Relaxed structures: Al0.3125Ga0.6875N/GaN on GaN(0001)

Each layer is strained to the substrate's lattice, and an alloy is one quasirandom cell.

A superlattice of the two layers (Al7Ga41N48), relaxed in r2SCAN:
96
Lattice="6.364 0 0 -3.182 5.5114 0 0 0 30.8487" pbc="T T T"
N -0.036 1.815 0.647
N -1.589 4.594 0.635
N 3.217 1.813 0.657
N 1.589 4.634 0.657
Ga 1.588 0.92 1.27
Al 4.776 0.919 1.266
Ga 0.001 3.669 1.268
Ga 3.181 3.673 1.259
N 1.557 0.938 3.225
N 4.809 0.94 3.166
N 0 3.633 3.22
N 3.183 3.673 3.204
Al -0.006 1.835 3.814
Ga 3.189 1.832 3.824
Ga -1.588 4.592 3.832
Ga 1.589 4.599 3.817
N -0.003 1.838 5.709
N 3.184 1.836 5.777
N -1.589 4.591 5.779
N 1.588 4.593 5.766
Ga 1.58 0.923 6.392
Ga 4.782 0.92 6.393
Ga 0.002 3.664 6.402
Ga 3.179 3.677 6.405
N 1.552 0.902 8.348
N 4.812 0.898 8.343
N 0.003 3.67 8.369
N 3.179 3.714 8.359
Al -0.003 1.836 8.935
Ga 3.185 1.833 8.937
Al -1.589 4.593 8.922
Al 1.589 4.596 8.935
N -0.037 1.817 10.821
N -1.588 4.596 10.805
N 1.587 4.637 10.827
N 3.217 1.814 10.883
Ga 1.581 0.918 11.463
Al 4.782 0.918 11.461
Ga 0 3.672 11.454
Ga 3.181 3.682 11.452
N 1.555 0.939 13.415
N 4.814 0.939 13.359
N 0.002 3.634 13.409
N 3.183 3.678 13.394
Al -0.005 1.835 14.008
Ga 3.19 1.833 14.006
Ga -1.588 4.595 14.02
Ga 1.59 4.602 14.012
N -0.003 1.837 15.904
N 3.185 1.836 15.958
N -1.59 4.594 15.967
N 1.591 4.596 15.962
Ga 1.585 0.924 16.581
Ga 4.78 0.924 16.587
Ga 0.001 3.667 16.583
Ga 3.182 3.674 16.589
N 1.588 0.922 18.536
N 4.776 0.921 18.54
N 0.001 3.671 18.538
N 3.182 3.674 18.541
Ga 0.001 1.838 19.18
Ga 3.182 1.837 19.172
Ga -1.59 4.594 19.169
Ga 1.591 4.593 19.172
N 0 1.837 21.133
N 3.182 1.837 21.127
N -1.591 4.593 21.126
N 1.59 4.593 21.127
Ga 1.592 0.918 21.766
Ga 4.772 0.918 21.766
Ga 0 3.675 21.766
Ga 3.182 3.675 21.763
N 1.591 0.918 23.721
N 4.772 0.918 23.721
N -0.001 3.675 23.72
N 3.182 3.674 23.718
Ga 0 1.837 24.355
Ga 3.181 1.838 24.355
Ga -1.592 4.592 24.358
Ga 1.591 4.592 24.356
N 0 1.837 26.31
N 3.181 1.838 26.31
N -1.592 4.592 26.314
N 1.591 4.592 26.31
Ga 1.591 0.92 26.947
Ga 4.772 0.918 26.942
Ga 0.001 3.673 26.948
Ga 3.18 3.673 26.95
N 1.591 0.921 28.904
N 4.772 0.918 28.894
N 0.002 3.673 28.904
N 3.179 3.672 28.908
Ga -0.004 1.834 29.54
Ga 3.185 1.833 29.545
Ga -1.59 4.593 29.533
Ga 1.589 4.597 29.544
